Relaxed structures: F-43m GaSb(110) on Fm-3m MgO(100)

2 cells of GaSb(110) on 6 of MgO(100), with [001] along [011]; the film is strained by +2.7% and −3.1% in the plane and +0.8% along its normal. The learned potential PET-MAD placed the film on the substrate, for up to three pairs of terminations. DFT then relaxed up to 6 Å on each side of the interface, with the rest of the substrate held and the rest of the film rigid, and the same atoms of each slab alone.

The strained slab of F-43m GaSb(110) alone (22 Ga and 22 Sb atoms), relaxed in r2SCAN+rVV10:
44
Lattice="5.9181 0 0 0 8.8772 0 0 0 35.84" pbc="T T F"
Sb 5.657 3.779 6.745
Sb 5.656 8.217 6.745
Ga 4.412 1.559 7.505
Ga 4.411 5.997 7.504
Ga 0.966 3.779 9.118
Ga 0.966 8.218 9.118
Sb 2.452 1.559 9.239
Sb 2.451 5.998 9.239
Ga 3.974 1.556 11.408
Sb 5.443 3.776 11.362
Ga 3.974 5.995 11.408
Sb 5.443 8.214 11.362
Sb 2.462 1.553 13.564
Ga 0.999 3.773 13.564
Sb 2.462 5.991 13.564
Ga 0.999 8.211 13.564
Ga 3.958 1.553 15.742
Sb 5.421 3.772 15.742
Ga 3.958 5.992 15.742
Sb 5.421 8.211 15.742
Sb 2.462 1.553 17.92
Ga 0.999 3.773 17.921
Sb 2.462 5.991 17.92
Ga 0.999 8.211 17.921
Ga 3.958 1.553 20.099
Sb 5.421 3.772 20.099
Ga 3.958 5.992 20.099
Sb 5.421 8.211 20.099
Sb 2.462 1.553 22.277
Ga 0.999 3.773 22.277
Sb 2.462 5.991 22.277
Ga 0.999 8.211 22.277
Ga 3.973 1.56 24.438
Ga 3.973 5.998 24.438
Sb 5.444 3.779 24.475
Sb 5.444 8.217 24.475
Sb 2.449 1.566 26.597
Sb 2.449 6.005 26.597
Ga 0.973 3.786 26.726
Ga 0.973 8.225 26.726
Ga 4.411 1.56 28.331
Ga 4.411 5.998 28.331
Sb 5.652 3.779 29.086
Sb 5.652 8.218 29.086
